Relaxed surfaces of AuIr8Ta9Ga2Ge7 (Imm2)

Miller indices refer to the conventional cell with roughly a = 12.7 Å, b = 12.7 Å, c = 6.0 Å. A slab's termination, or an adsorbate's site, needn't be the most stable one. Unless it was free, the lattice is the bulk crystal's, which may come from another functional.

A (301) slab (3 Au, 6 Ga, 21 Ge, 24 Ir and 27 Ta atoms), relaxed in r2SCAN with the first 27 atoms held:
81
Lattice="12.7248 0 0 6.3597 11.0215 0 0 0 23.6042" pbc="T T F"
Ta 8.472 2.465 10.926
Ta 12.731 2.488 10.921
Ta 6.369 6.106 10.926
Ta 10.592 6.117 10.947
Ta 14.845 6.145 10.944
Ta 8.518 9.783 10.921
Ta 12.742 9.786 10.944
Ta 16.908 9.765 10.913
Ta 4.243 2.45 11.008
Ir 8.487 0.018 11.801
Ir 6.35 3.667 11.827
Ir 10.61 3.675 11.8
Ir 14.844 3.69 11.794
Ir 4.257 7.342 11.801
Ir 12.701 7.335 11.809
Ir 8.486 7.353 11.8
Ir 10.615 11.013 11.794
Au 19.074 11.016 11.813
Ga 14.836 8.568 12.632
Ga 2.149 1.241 12.691
Ge 6.367 1.219 12.668
Ge 10.564 1.258 12.683
Ge 4.238 4.905 12.668
Ge 8.476 4.895 12.675
Ge 12.73 4.894 12.67
Ge 6.37 8.521 12.683
Ge 10.601 8.58 12.67
Ta 2.03 1.172 7.548
Ta 6.44 1.189 7.554
Ta 10.615 1.214 7.574
Ta 8.477 4.896 7.588
Ta 12.716 4.914 7.577
Ta 4.249 4.984 7.554
Ta 6.357 8.587 7.574
Ta 10.612 8.558 7.577
Ta 14.831 8.565 7.559
Au 4.233 2.445 8.234
Ir 8.494 2.432 8.305
Ir 12.727 2.459 8.313
Ir 6.352 6.141 8.305
Ir 10.601 6.122 8.323
Ir 14.85 6.132 8.316
Ir 8.491 9.794 8.313
Ir 12.733 9.797 8.316
Ir 16.936 9.781 8.317
Ge 8.489 0.004 9.204
Ga 6.379 3.684 9.218
Ge 10.598 3.673 9.185
Ge 14.824 3.696 9.204
Ge 8.478 7.344 9.185
Ge 12.717 7.344 9.208
Ge 4.246 7.35 9.204
Ge 10.61 10.993 9.204
Ga 19.065 11.011 9.165
Ta 4.232 0.018 14.425
Ta 8.485 0.024 14.448
Ta 2.13 3.656 14.425
Ta 6.351 3.668 14.448
Ta 10.607 3.699 14.442
Ta 4.261 7.337 14.448
Ta 8.505 7.339 14.442
Ta 12.696 7.332 14.436
Ta 0.013 0.008 14.531
Ir 2.132 1.231 15.249
Ir 6.362 1.221 15.194
Ir 10.596 1.244 15.176
Ir 4.237 4.9 15.194
Ir 8.465 4.889 15.194
Ir 12.749 4.897 15.185
Ir 6.373 8.556 15.176
Ir 10.613 8.595 15.185
Au 14.844 8.572 15.316
Ge 12.716 2.463 15.846
Ge 8.489 9.783 15.846
Ge 4.246 2.452 15.864
Ge 8.489 2.461 15.853
Ge 6.374 6.123 15.853
Ga 10.601 6.122 15.867
Ge 14.84 6.051 15.893
Ge 12.658 9.83 15.893
Ga 17.019 9.828 15.874

A (110) slab (4 Au, 8 Ga, 28 Ge, 32 Ir and 36 Ta atoms), relaxed in r2SCAN:
108
Lattice="5.9975 0 0 0 17.9987 0 0 0 32.9237" pbc="T T F"
Ir 2.947 6.04 7.722
Ir 0.05 14.684 7.684
Au 3 0.076 7.839
Ge 4.552 1.721 8.923
Ge 1.38 4.529 8.897
Ga 4.573 7.637 8.858
Ge 1.505 10.43 8.92
Ge 4.419 13.245 8.902
Ga 1.542 16.344 8.855
Ta 1.224 1.811 9.01
Ta 4.522 4.581 9.039
Ta 1.499 7.613 9.041
Ta 1.605 13.271 9.025
Ta 4.672 16.268 9.02
Ta 4.437 10.46 9.063
Ir 5.995 -0.001 10.411
Ir 2.97 3.079 10.472
Ir 5.994 6.067 10.505
Ir 5.992 11.907 10.533
Ir 3.023 14.891 10.459
Ir 3.017 9.022 10.57
Ge 1.486 1.505 11.897
Ta 4.495 1.523 11.908
Ta 1.495 16.47 11.85
Ge 4.495 16.485 11.906
Ta 1.492 4.543 11.96
Ge 4.499 4.522 11.98
Ge 1.492 7.521 12.013
Ta 4.492 7.511 11.998
Ge 4.503 10.478 12.037
Ge 1.516 13.453 11.981
Ta 4.528 13.452 11.967
Ta 1.508 10.483 12.053
Ir 0.017 3.016 13.422
Ir 0.003 14.989 13.429
Ir 2.986 17.988 13.375
Ir 2.985 6.006 13.492
Ir 5.988 8.987 13.522
Ir 3.033 11.996 13.493
Ta 1.543 1.542 14.863
Ga 4.474 1.523 14.881
Ge 1.533 16.466 14.867
Ta 4.466 16.478 14.879
Ge 1.48 4.505 14.971
Ta 4.497 4.483 14.958
Ta 1.474 7.477 14.991
Ge 4.511 7.466 14.98
Ga 1.497 10.52 14.998
Ta 4.539 10.535 14.98
Ta 1.491 13.475 14.96
Ge 4.518 13.503 14.973
Au 0.017 0.001 16.4
Ir 2.984 3.005 16.443
Ir 2.994 14.995 16.415
Ir 5.983 5.994 16.481
Au 3.016 8.998 16.524
Ir 5.993 12.003 16.509
Ge 1.512 1.534 17.943
Ta 4.472 1.522 17.933
Ta 1.54 16.463 17.943
Ga 4.496 16.478 17.926
Ta 1.498 4.516 17.966
Ge 4.479 4.495 17.953
Ga 1.476 7.476 18.042
Ta 1.468 10.52 18.044
Ge 1.519 13.495 17.951
Ta 4.49 13.523 17.963
Ta 4.541 7.457 18.06
Ge 4.532 10.532 18.056
Ir 2.99 0.012 19.402
Ir 5.984 2.994 19.431
Ir 0.034 15.002 19.431
Ir 3.016 5.983 19.502
Ir 5.985 9.01 19.549
Ir 3.001 12.009 19.495
Ta 1.493 1.488 20.926
Ge 4.49 1.478 20.91
Ge 1.5 4.477 20.944
Ge 4.515 13.545 20.943
Ge 1.504 16.52 20.886
Ta 4.506 16.515 20.87
Ta 4.491 4.456 20.963
Ta 1.497 7.477 21.016
Ge 4.485 7.494 21.027
Ge 1.496 10.513 21.018
Ta 1.529 13.546 20.957
Ta 4.494 10.528 21.073
Ir 2.996 2.933 22.419
Ir 2.993 15.091 22.391
Ir 0.018 17.976 22.353
Ir 5.969 5.921 22.452
Ir 2.997 9 22.513
Ir 0.024 12.107 22.465
Ta 4.498 1.386 23.883
Ta 1.523 4.418 23.885
Ta 4.223 7.188 23.914
Ta 1.673 10.73 23.904
Ta 4.604 13.727 23.899
Ta 1.438 16.538 23.861
Ge 4.379 4.471 24.027
Ge 1.553 7.278 24.001
Ge 1.42 13.753 24.022
Ge 4.503 16.568 24.003
Ga 1.574 1.363 24.065
Ga 4.541 10.654 24.068
Au 0.002 8.923 25.084
Ir 5.946 2.959 25.202
Ir 3.049 12.314 25.24

A (031) slab (3 Au, 6 Ga, 21 Ge, 24 Ir and 27 Ta atoms), relaxed in r2SCAN with the first 27 atoms held:
81
Lattice="12.7265 0 0 -6.3632 11.0195 0 0 0 23.608" pbc="T T F"
Ge 0 2.495 10.914
Ge 4.241 2.451 10.933
Ge 8.486 2.451 10.933
Ge -2.122 6.116 10.945
Ge 2.122 6.116 10.945
Ga -4.206 9.783 10.932
Ge 0 9.803 10.946
Ga 4.206 9.783 10.932
Ge 6.363 6.112 10.993
Au 0 0.012 11.815
Ir 4.253 0.019 11.82
Ir 8.474 0.019 11.82
Ir -2.117 3.671 11.788
Ir 2.117 3.671 11.788
Ir 6.363 3.668 11.8
Ir 0 7.339 11.804
Ir 4.246 7.329 11.811
Ir 8.48 7.329 11.811
Ta 0 4.889 12.63
Ta 6.363 1.236 12.681
Ta 2.179 1.255 12.694
Ta 10.548 1.255 12.694
Ta 4.231 4.881 12.684
Ta 8.496 4.881 12.684
Ta 6.363 8.527 12.679
Ta -2.132 8.576 12.653
Ta 2.132 8.576 12.653
Ga 4.189 4.869 7.741
Ga 8.538 4.869 7.741
Ge -2.108 8.571 7.741
Ge 2.108 8.571 7.741
Ge 6.363 8.626 7.708
Ge 2.134 1.23 7.761
Ge 6.363 1.21 7.757
Ge 10.593 1.23 7.761
Ge 0 4.906 7.779
Au 6.363 6.126 8.304
Ir 0 2.433 8.419
Ir 4.249 2.419 8.424
Ir 8.477 2.419 8.424
Ir -2.11 6.148 8.429
Ir 2.11 6.148 8.429
Ir -4.25 9.791 8.371
Ir 0 9.792 8.423
Ir 4.25 9.791 8.371
Ta 6.363 3.64 9.149
Ta 2.127 3.674 9.147
Ta 10.6 3.674 9.147
Ta 6.363 11.013 9.117
Ta -4.21 7.369 9.167
Ta 0 7.36 9.19
Ta 4.21 7.369 9.167
Ta -2.13 11.001 9.184
Ta 2.13 11.001 9.184
Ga 2.134 3.673 14.406
Ge 6.363 3.681 14.422
Ga 10.592 3.673 14.406
Ge 4.247 7.344 14.396
Ge 8.48 7.344 14.396
Ge 0 7.374 14.394
Ge -2.114 11.012 14.424
Ge 2.114 11.012 14.424
Ge 6.363 11.007 14.476
Ir 2.117 1.205 15.302
Ir 6.363 1.226 15.293
Ir 10.61 1.205 15.302
Ir 4.254 4.919 15.313
Ir 8.473 4.919 15.313
Ir -2.131 8.56 15.282
Ir 2.131 8.56 15.282
Ir 6.363 8.56 15.282
Au 0 4.913 15.396
Ta 4.239 2.456 16.02
Ta 8.487 2.456 16.02
Ta -4.235 9.774 16.036
Ta 0 9.794 16.017
Ta 4.235 9.774 16.036
Ta 0 2.379 16.051
Ta 6.363 6.13 16.064
Ta -2.211 6.164 16.077
Ta 2.211 6.164 16.077

A (100) slab (2 Au, 4 Ga, 14 Ge, 16 Ir and 18 Ta atoms), relaxed in r2SCAN with the first 18 atoms held:
54
Lattice="5.9975 0 0 0 12.7275 0 0 0 25.5159" pbc="T T F"
Au 0.015 0 11.703
Ge 1.521 2.17 11.703
Ta 4.467 2.152 11.703
Ir 5.99 4.24 11.703
Ge 1.508 6.364 11.703
Ta 4.513 6.364 11.703
Ir 5.99 8.487 11.703
Ge 1.521 10.558 11.703
Ta 4.467 10.576 11.703
Ir 2.987 2.135 13.82
Ge 4.496 4.235 13.825
Ta 1.493 4.262 13.835
Ir 3.022 6.364 13.813
Ta 1.493 8.466 13.835
Ge 4.496 8.492 13.825
Ir 2.987 10.592 13.82
Ta 1.537 0 13.882
Ga 4.483 0 13.86
Ge 1.499 2.139 7.373
Ge 1.499 10.588 7.373
Ir 5.926 0 7.526
Ta 4.398 2.099 7.503
Ta 4.471 6.364 7.491
Ta 4.398 10.629 7.503
Ir 5.878 4.211 7.604
Ga 1.291 6.364 7.596
Ir 5.878 8.517 7.604
Ta 1.512 0 9.447
Ta 1.485 4.234 9.544
Ta 1.485 8.494 9.544
Ga 4.464 0 9.561
Ir 3.006 2.127 9.596
Ge 4.463 4.247 9.619
Ir 3.019 6.364 9.56
Ge 4.463 8.481 9.619
Ir 3.006 10.6 9.596
Ir 0.034 0 15.945
Ge 1.463 2.128 15.911
Ir 0.011 4.243 15.938
Ga 1.476 6.364 15.891
Ir 0.011 8.484 15.938
Ge 1.463 10.599 15.911
Ta 4.461 2.11 15.983
Ta 4.519 6.364 15.953
Ta 4.461 10.618 15.983
Ir 2.873 2.125 17.949
Ir 2.873 10.602 17.949
Ta 1.394 0 18.023
Ta 1.345 4.203 18.023
Ta 1.345 8.525 18.023
Ge 4.515 0 18.144
Au 2.939 6.364 18.087
Ge 4.558 4.161 18.177
Ge 4.558 8.566 18.177
